Relaxed surfaces of AlFe2Co (F-43m)

Miller indices refer to the conventional cell with roughly a = 5.7 Å. A slab's termination, or an adsorbate's site, needn't be the most stable one. Unless it was free, the lattice is the bulk crystal's, which may come from another functional.

A (110) slab (6 Al, 6 Co and 12 Fe atoms, net moment 39.1 μB), relaxed in r2SCAN:
24
Lattice="4.0402 0 0 0 5.7137 0 0 0 24.2405" pbc="T T F"
Fe 2.02 1.432 6.904
Al 0 5.689 6.987
Co 2.02 4.268 7.14
Fe 0 2.89 7.204
Fe 2.02 0.033 9.043
Co 0 1.417 9.078
Al 2.02 2.833 9.108
Fe 0 4.302 9.083
Al 0 0.005 11.104
Fe 2.02 1.419 11.111
Fe 0 2.848 11.117
Co 2.02 4.29 11.093
Co 0 1.433 13.148
Al 2.02 2.862 13.136
Fe 0 4.276 13.129
Fe 2.02 5.704 13.123
Al 0 5.689 15.133
Fe 2.02 1.445 15.157
Fe 0 2.89 15.197
Co 2.02 4.274 15.163
Fe 2.02 0.033 17.037
Co 0 1.412 17.101
Al 2.02 2.832 17.254
Fe 0 4.289 17.337

A (111) slab (8 Al, 8 Co and 16 Fe atoms, net moment 51.5 μB), relaxed in r2SCAN with the first 10 atoms held:
32
Lattice="4.0402 0 0 0 6.9978 0 0 0 27.3353" pbc="T T F"
Co 2.02 1.166 12.018
Co 0 4.665 12.018
Fe 0 0 12.843
Fe 2.02 3.499 12.843
Fe 0 2.333 13.668
Fe 2.02 5.832 13.668
Al 2.02 1.166 14.492
Al 0 4.665 14.492
Co 0 0 15.317
Co 2.02 3.499 15.317
Fe 0 4.679 7.358
Al 2.02 3.199 7.822
Al 0 0.166 7.913
Co 2.02 5.694 8.573
Co 0 2.41 8.755
Fe 2.02 1.128 9.472
Fe 0 4.68 9.665
Fe 2.02 3.474 10.345
Fe 0 0.018 10.354
Al 2.02 5.842 11.143
Al 0 2.321 11.207
Fe 0 2.317 16.139
Fe 2.02 5.836 16.113
Fe 2.02 1.125 16.99
Fe 0 4.691 16.96
Al 2.02 3.459 17.711
Al 0 0.031 17.919
Co 2.02 5.766 18.56
Co 0 2.404 18.747
Fe 2.02 1.098 19.306
Fe 0 4.739 19.303
Fe 2.02 3.537 20.193

A (100) slab (4 Al, 4 Co and 8 Fe atoms, net moment 26.7 μB), relaxed in r2SCAN with the first 8 atoms held:
16
Lattice="4.0402 0 0 0 4.0402 0 0 0 24.139" pbc="T T F"
Fe 0 0 9.927
Al 2.02 2.02 9.927
Fe 2.02 0 11.355
Co 0 2.02 11.355
Al 0 0 12.784
Fe 2.02 2.02 12.784
Co 2.02 0 14.212
Fe 0 2.02 14.212
Al 0 0 7.103
Fe 2.02 2.02 7.172
Fe 0 2.02 8.444
Co 2.02 0 8.453
Al 2.02 2.02 15.633
Fe 0 0 15.673
Co 0 2.02 16.992
Fe 2.02 0 17.267

A (331) slab (16 Al, 16 Co and 32 Fe atoms, net moment 104.9 μB), relaxed in r2SCAN with the first 26 atoms held:
64
Lattice="8.0804 0 0 2.0201 8.8054 0 0 0 24.6265" pbc="T T F"
Co 2.02 5.098 10.347
Co 6.06 5.098 10.347
Fe 4.04 3.708 10.675
Fe 8.08 3.708 10.675
Fe 2.02 2.317 11.002
Fe 6.06 2.317 11.002
Al 4.04 0.927 11.33
Al 8.08 0.927 11.33
Co 4.04 8.342 11.658
Co 8.08 8.342 11.658
Fe 2.02 6.952 11.986
Fe 6.06 6.952 11.986
Fe 4.04 5.561 12.313
Fe 8.08 5.561 12.313
Al 2.02 4.171 12.641
Al 6.06 4.171 12.641
Co 4.04 2.781 12.969
Co 8.08 2.781 12.969
Fe 2.02 1.39 13.296
Fe 6.06 1.39 13.296
Fe 0 0 13.624
Fe 4.04 0 13.624
Al 4.04 7.415 13.952
Al 8.08 7.415 13.952
Co 2.02 6.025 14.279
Co 6.06 6.025 14.279
Fe 2.072 1.252 7.273
Al 6.266 8.751 7.39
Al 9.959 8.803 7.409
Co 4.051 7.54 7.791
Co 8.126 7.302 7.864
Fe 2.09 6.106 8.17
Fe 6.019 6.095 8.162
Fe 4.078 4.592 8.257
Fe 8.008 4.636 8.255
Al 6.044 3.101 8.648
Al 2 3.344 8.698
Co 3.938 1.849 8.975
Co 8.164 1.878 8.991
Fe 6.064 0.512 9.294
Fe 2.013 0.433 9.479
Fe 1.993 7.884 9.709
Fe 6.088 7.887 9.705
Al 4.042 6.481 10.023
Al 8.083 6.454 10.079
Fe 4.039 4.697 14.579
Fe 8.073 4.686 14.623
Fe 6.013 3.265 14.949
Fe 2.054 3.261 14.956
Al 8.075 1.884 15.196
Al 4.038 1.75 15.375
Co 1.959 0.429 15.636
Co 6.137 0.439 15.724
Fe 2.057 7.821 15.777
Fe 6.046 7.887 15.814
Fe 4.031 6.558 16.428
Fe 8.071 6.601 16.427
Al 1.976 5.145 16.635
Co 4.004 3.779 16.739
Al 6.063 5.138 16.65
Co 8.057 3.695 16.821
Fe 1.954 2.336 17.062
Fe 6.013 2.453 17.096
Fe 7.886 0.709 17.423

A (210) slab (16 Al, 16 Co and 32 Fe atoms, net moment 106.6 μB), relaxed in r2SCAN:
64
Lattice="5.7137 0 0 0 12.7763 0 0 0 24.361" pbc="T T F"
Al 5.705 0.053 7.138
Fe 2.839 12.774 7.218
Fe 4.29 10.851 7.598
Fe 1.499 4.83 7.746
Co 1.432 10.923 7.762
Co 4.312 4.65 7.899
Al 0.03 8.891 8.187
Al 2.831 2.643 8.295
Fe 0.014 2.657 8.441
Fe 2.805 8.99 8.356
Fe 4.268 6.911 8.706
Co 1.422 6.964 8.878
Fe 1.432 0.711 8.971
Co 4.266 0.721 8.966
Fe 5.689 11.539 9.613
Al 2.867 11.556 9.633
Fe 2.864 5.135 9.74
Al 0.01 5.168 9.794
Co 4.287 9.605 10.147
Fe 1.411 9.606 10.171
Co 1.429 3.234 10.301
Fe 4.287 3.224 10.28
Al 2.881 7.668 10.758
Fe 5.69 7.679 10.776
Al -0.001 1.287 10.913
Fe 2.853 1.307 10.916
Co 1.429 12.136 11.529
Fe 4.285 12.153 11.527
Fe 1.446 5.83 11.653
Co 4.274 5.784 11.671
Fe 2.866 10.217 12.113
Al 5.709 10.216 12.122
Fe 0.009 3.837 12.248
Al 2.852 3.838 12.239
Fe 4.303 8.224 12.708
Co 1.417 8.27 12.69
Fe 1.429 1.901 12.834
Co 4.286 1.918 12.832
Fe 5.709 12.747 13.445
Al 2.856 12.767 13.448
Al 0.024 6.386 13.603
Fe 2.833 6.375 13.585
Fe 1.43 10.83 14.081
Co 4.285 10.82 14.06
Co 1.43 4.449 14.214
Fe 4.267 4.448 14.19
Fe 0.007 8.919 14.621
Al 2.867 8.886 14.567
Al 0.01 2.498 14.728
Fe 2.832 2.515 14.748
Co 1.409 0.557 15.395
Fe 4.289 0.567 15.39
Co 4.279 7.09 15.483
Fe 1.411 7.143 15.655
Fe 2.871 11.397 15.92
Fe 5.662 5.064 16.005
Al 5.688 11.411 16.066
Al 2.887 5.163 16.174
Co 1.455 9.404 16.462
Co 4.289 3.131 16.6
Fe 4.355 9.224 16.615
Fe 1.433 3.203 16.763
Fe 5.696 1.28 17.143
Al 2.848 1.225 17.223
